Relaxed structures: Fm-3m K2S(111) on R-3m AgScO2(01-12)

5 cells of K2S(111) on 6 of AgScO2(01-12), with [1-21] along [4-1-3-1]; the film is strained by +4.8% and +0.7% in the plane and −2.2% along its normal. The learned potential PET-MAD placed the film on the substrate, for up to three pairs of terminations. DFT then relaxed up to 6 Å on each side of the interface, with the rest of the substrate held and the rest of the film rigid, and the same atoms of each slab alone.

The interface (42 Ag, 50 K, 84 O, 25 S and 42 Sc atoms), relaxed in r2SCAN+rVV10:
243
Lattice="6.3988 6.4604 0 -12.7975 6.4604 0 0 0 50.4" pbc="T T F"
O -6.4 3.623 6.56
O -3.201 3.623 6.56
O -0.001 3.623 6.56
O 3.198 3.623 6.56
O -6.4 10.083 6.56
O -3.201 10.083 6.56
Ag -3.2 1.649 7.14
Ag -0.001 1.649 7.14
Ag -9.599 8.11 7.14
Ag -6.4 8.109 7.14
Ag -3.2 8.11 7.14
Ag -0.001 8.109 7.14
Sc -7.997 4.682 7.15
Sc -4.798 4.682 7.15
Sc -1.598 4.682 7.15
Sc 1.601 4.682 7.15
Sc -7.997 11.142 7.15
Sc -4.798 11.142 7.15
O -9.598 6.079 7.585
O -6.399 6.079 7.585
O -3.199 6.079 7.585
O 0 6.079 7.585
O 3.2 6.079 7.585
O -6.399 12.54 7.585
O -7.998 4.469 9.164
O -4.799 4.469 9.164
O -1.599 4.469 9.164
O 1.6 4.469 9.164
O -7.998 10.929 9.164
O -4.799 10.929 9.164
Ag -4.798 2.486 9.746
Ag -1.599 2.486 9.746
Ag 1.601 2.486 9.746
Sc -9.598 5.757 9.669
Sc -6.399 5.757 9.669
Sc -3.2 5.757 9.669
Sc 0 5.757 9.669
Sc 3.199 5.757 9.669
Ag -7.998 8.946 9.746
Ag -4.798 8.946 9.746
Ag -1.599 8.946 9.746
Sc -6.399 12.217 9.669
O -11.197 6.96 10.281
O -7.997 6.96 10.281
O -4.798 6.96 10.281
O -1.599 6.96 10.281
O 1.601 6.96 10.281
O 4.8 6.96 10.281
O -9.598 5.272 11.74
O -6.399 5.272 11.74
O -3.199 5.272 11.74
O 0 5.272 11.74
O 3.199 5.272 11.74
O -6.399 11.732 11.74
Ag -6.399 3.292 12.331
Ag -3.199 3.292 12.331
Ag 0 3.292 12.331
Ag 3.199 3.292 12.331
Sc -11.198 6.522 12.331
Sc -7.998 6.522 12.331
Sc -4.799 6.522 12.331
Sc -1.6 6.522 12.331
Sc 1.6 6.522 12.331
Sc 4.799 6.522 12.331
Ag -6.399 9.752 12.331
Ag -3.199 9.752 12.331
O 0 1.311 12.922
O -9.598 7.772 12.922
O -6.399 7.772 12.922
O -3.199 7.772 12.922
O 0 7.772 12.922
O 3.199 7.772 12.922
O -11.198 6.064 14.395
O -7.999 6.064 14.395
O -4.799 6.064 14.395
O -1.6 6.064 14.395
O 1.6 6.064 14.395
O 4.799 6.064 14.395
Sc 0 0.854 14.986
Ag -7.998 4.084 14.986
Ag -4.799 4.084 14.986
Ag -1.6 4.084 14.986
Ag 1.6 4.084 14.986
Sc -9.598 7.314 14.986
Sc -6.399 7.314 14.986
Sc -3.199 7.314 14.986
Sc 0 7.314 14.986
Sc 3.199 7.314 14.986
Ag -7.998 10.544 14.986
Ag -4.799 10.544 14.986
O -1.6 2.103 15.577
O 1.6 2.103 15.577
O -7.998 8.564 15.577
O -4.799 8.564 15.577
O -1.6 8.564 15.577
O 1.6 8.564 15.577
O 0 0.396 17.05
O -9.598 6.856 17.05
O -6.399 6.856 17.05
O -3.199 6.856 17.05
O 0 6.856 17.05
O 3.199 6.856 17.05
Sc -1.6 1.646 17.641
Sc 1.6 1.646 17.641
Ag -9.598 4.876 17.641
Ag -6.399 4.876 17.641
Ag -3.199 4.876 17.641
Ag 0 4.876 17.641
Ag 3.199 4.876 17.641
Sc -7.998 8.106 17.641
Sc -4.799 8.106 17.641
Sc -1.6 8.106 17.641
Sc 1.6 8.106 17.641
Ag -6.399 11.336 17.641
O -3.199 2.896 18.232
O 0 2.896 18.232
O -9.598 9.356 18.232
O -6.399 9.356 18.232
O -3.199 9.356 18.232
O 0 9.356 18.232
O -1.615 1.148 19.698
O -8.005 7.637 19.689
O -11.172 7.666 19.683
O -4.769 7.673 19.691
O -1.605 7.669 19.71
O 1.581 7.655 19.702
Ag -1.547 5.641 20.128
Ag -7.966 5.638 20.246
Ag -11.245 5.68 20.169
Ag -4.826 5.678 20.183
Ag 1.6 5.671 20.226
Sc 0.01 2.338 20.303
Sc -3.215 2.377 20.284
Ag 4.821 5.626 20.33
Sc -9.565 8.925 20.292
Sc -6.405 8.855 20.29
Sc -3.179 8.948 20.302
Sc -0.029 8.88 20.351
O -1.589 3.656 20.741
O -4.817 3.698 20.782
O 1.586 3.7 20.802
O -4.826 10.183 20.771
O -7.963 10.101 20.922
O -1.571 10.145 20.938
O -9.652 8.515 22.346
O -6.312 8.463 22.327
O -3.237 2.08 22.411
O 0.001 2.057 22.368
Ag -3.046 6.558 22.411
O -3.247 8.595 22.383
Ag -9.679 6.483 22.517
O 0.044 8.53 22.478
Sc -1.611 3.438 22.73
Sc 1.621 3.465 22.801
Sc -4.784 3.575 22.787
Ag -6.514 6.452 22.844
Ag 0.013 6.463 22.79
Ag 3.187 6.473 22.788
Sc -4.833 9.966 22.768
Sc -7.945 9.623 23.029
Ag 0.059 0.06 23.114
O -3.154 4.66 23.111
Sc -1.649 9.819 23.116
O -3.235 11.068 23.331
O -0.025 4.492 23.426
O 3.279 4.474 23.38
O -6.396 4.516 23.614
O -6.428 10.899 23.564
K -4.246 6.853 25.13
K 0.854 8.247 25.397
K -9.514 6.024 25.499
K 4.505 5.133 25.558
S -7.47 8.327 25.644
S -2.192 9.184 25.813
K -0.459 3.605 25.877
S 0.427 0.627 26.18
S -3.552 4.073 26.373
K -6.491 4.952 26.604
S 1.634 5.646 26.635
K -5.31 10.347 26.588
K 2.576 2.714 27.161
K -1.41 6.393 27.231
K 3.782 7.773 27.296
K -7.297 8.127 29.167
K -2.253 9.456 29.187
K 0.359 0.383 29.304
K -3.587 4.254 29.417
K 1.595 5.573 29.596
S 2.458 2.559 30.294
S -6.5 5.143 30.294
S -1.381 6.435 30.294
S 3.738 7.727 30.294
S -5.22 10.311 30.294
K -0.521 3.428 31.303
K 4.598 4.72 31.303
K -9.479 6.012 31.303
K -4.36 7.304 31.303
K 0.759 8.596 31.303
K 2.453 2.546 33.446
K -6.505 5.131 33.446
K -1.386 6.423 33.446
K 3.733 7.715 33.446
K -5.225 10.299 33.446
S -0.528 3.42 34.453
S 4.591 4.712 34.453
S -9.486 6.004 34.453
S -4.367 7.296 34.453
S 0.752 8.589 34.453
K 0.332 0.413 35.461
K -3.507 4.289 35.461
K 1.612 5.581 35.461
K -7.346 8.165 35.461
K -2.227 9.457 35.461
K -0.533 3.408 37.604
K 4.586 4.7 37.604
K -9.491 5.992 37.604
K -4.372 7.284 37.604
K 0.747 8.576 37.604
S 0.326 0.405 38.611
S -3.514 4.282 38.611
S 1.605 5.574 38.611
S -7.353 8.158 38.611
S -2.234 9.45 38.611
K 2.459 2.564 39.596
K -6.499 5.148 39.596
K -1.38 6.44 39.596
K 3.739 7.732 39.596
K -5.219 10.317 39.596
K 0.327 0.393 41.735
K -3.513 4.27 41.735
K 1.606 5.562 41.735
K -7.352 8.146 41.735
K -2.233 9.438 41.735
S 2.459 2.551 42.761
S -6.5 5.136 42.761
S -1.381 6.428 42.761
S 3.738 7.72 42.761
S -5.22 10.304 42.761
K -0.527 3.415 43.741
K 4.592 4.707 43.741
K -9.485 5.999 43.741
K -4.366 7.291 43.741
K 0.753 8.583 43.741

The strained slab of Fm-3m K2S(111) alone (50 K and 25 S atoms), relaxed in r2SCAN+rVV10:
75
Lattice="6.3988 6.4604 0 -12.7975 6.4604 0 0 0 32" pbc="T T F"
K -0.49 3.471 6.719
K 4.619 4.767 6.711
K -9.46 6.066 6.716
K -4.338 7.36 6.718
K 0.778 8.648 6.724
S 0.35 0.454 7.704
S -3.485 4.33 7.704
S 1.633 5.618 7.704
S -7.327 8.209 7.699
S -2.208 9.5 7.7
K 2.478 2.614 8.729
K -6.467 5.198 8.722
K -1.351 6.483 8.723
K 3.771 7.78 8.725
K -5.192 10.362 8.725
K 0.333 0.419 10.862
K -3.503 4.293 10.864
K 1.613 5.588 10.863
K -7.346 8.175 10.86
K -2.221 9.466 10.853
S 2.473 2.583 11.842
S -6.486 5.167 11.842
S -1.367 6.459 11.842
S 3.752 7.751 11.842
S -5.206 10.335 11.842
K -0.507 3.451 12.851
K 4.612 4.743 12.851
K -9.465 6.036 12.851
K -4.346 7.328 12.851
K 0.773 8.62 12.851
K 2.467 2.57 14.994
K -6.491 5.154 14.994
K -1.372 6.446 14.994
K 3.747 7.738 14.994
K -5.211 10.323 14.994
S -0.514 3.444 16.001
S 4.605 4.736 16.001
S -9.472 6.028 16.001
S -4.353 7.32 16.001
S 0.766 8.612 16.001
K 0.346 0.437 17.01
K -3.493 4.313 17.01
K 1.626 5.605 17.01
K -7.332 8.189 17.01
K -2.213 9.481 17.01
K -0.519 3.431 19.153
K 4.6 4.724 19.153
K -9.477 6.016 19.153
K -4.358 7.308 19.153
K 0.761 8.6 19.153
S 0.34 0.429 20.16
S -3.5 4.305 20.16
S 1.619 5.597 20.16
S -7.339 8.182 20.16
S -2.22 9.474 20.16
K 2.474 2.588 21.145
K -6.485 5.172 21.145
K -1.366 6.464 21.145
K 3.753 7.756 21.145
K -5.205 10.34 21.145
K 0.341 0.417 23.284
K -3.499 4.293 23.284
K 1.62 5.586 23.284
K -7.338 8.17 23.284
K -2.219 9.462 23.284
S 2.473 2.575 24.309
S -6.485 5.159 24.309
S -1.366 6.451 24.309
S 3.753 7.743 24.309
S -5.206 10.328 24.309
K -0.513 3.438 25.289
K 4.606 4.731 25.289
K -9.471 6.023 25.289
K -4.352 7.315 25.289
K 0.767 8.607 25.289
